Computed properties of InAt3 (C2/m)

The starting structure is a guess, made by putting other elements into another crystal's structure, with its cell estimated from like compounds, by learned potentials and a fit to DFT's volumes.

Method
Structure relaxed by HSE06+D3 in the program VASP. Also run on that structure: r2SCAN+SOC (our DFT code). Relaxed separately: r2SCAN+D3(BJ) (our DFT code).

Computing times, on virtual CPUs of a shared AMD EPYC server
Method | k-points | One run
HSE06+D3 (VASP) | 2×2×2 | not given
r2SCAN+D3(BJ) (our DFT code) | 4×4×4 | 98 s on 2 CPUs
r2SCAN+SOC (our DFT code) | 4×4×4 | 1.7 min on 8 CPUs
MS-B86bl (VASP) | 4×4×4 | not given
One run is the wall time to compute the 8-atom cell from scratch, at fixed geometry with those k-points, plus any analysis of its bands, orbitals and charges, which differs between methods. Semilocal runs correct the energies, forces and stresses of HSE06+D3 (VASP) for a coarse k-mesh, and a single run's time leaves them out.

Spin-orbit coupling splits the 6p bands of At by 2 eV or more, so the gaps, masses and densities of states of a method without it are rough. HSE06+D3 (VASP): In tests on layered crystals, this functional mostly had a layer's own lattice within 1%, but put the layers 2 to 3% too far apart. The HSE06+D3 k-mesh is coarse, which can put its gap about 0.05 eV off.

Structure
The crystal is monoclinic (C2/m). Its primitive cell in POSCAR format:
InAt3
1.0
3.7527 -6.5066 0.0137
3.7527 6.5066 0.0137
-2.4059 0 7.2252
In At
2 6
Direct
0.833 0.167 0
0.167 0.833 0
0.2292 0.2292 0.244
0.7708 0.7708 0.756
0.9235 0.5771 0.2419
0.0765 0.4229 0.7581
0.4229 0.0765 0.7581
0.5771 0.9235 0.2419

In has 6 At at 3.01 to 3.02 Å.

Properties
Property | HSE06+D3 | r2SCAN+D3(BJ) | r2SCAN+SOC
Band gap (eV) | 1.78 | 1.18 | 0.77
Formation energy (eV/atom) | n/a | −0.731 | n/a
Volume per atom (Å³) | 44.16 | 43.02 | n/a
Harmonic-mean electron mass (m_e) | 0.192 | n/a | n/a
Harmonic-mean hole mass (m_e) | 1.00 | 0.96 | n/a

In HSE06+D3 the gap is indirect; the valence edge is mainly At p; the conduction edge is mainly At p and In s. rVV10 in our DFT code disagrees on the formation energy, giving −0.505 eV/atom.

Stability
At 0 K, rVV10 in our DFT code finds no imaginary vibration at the zone centre.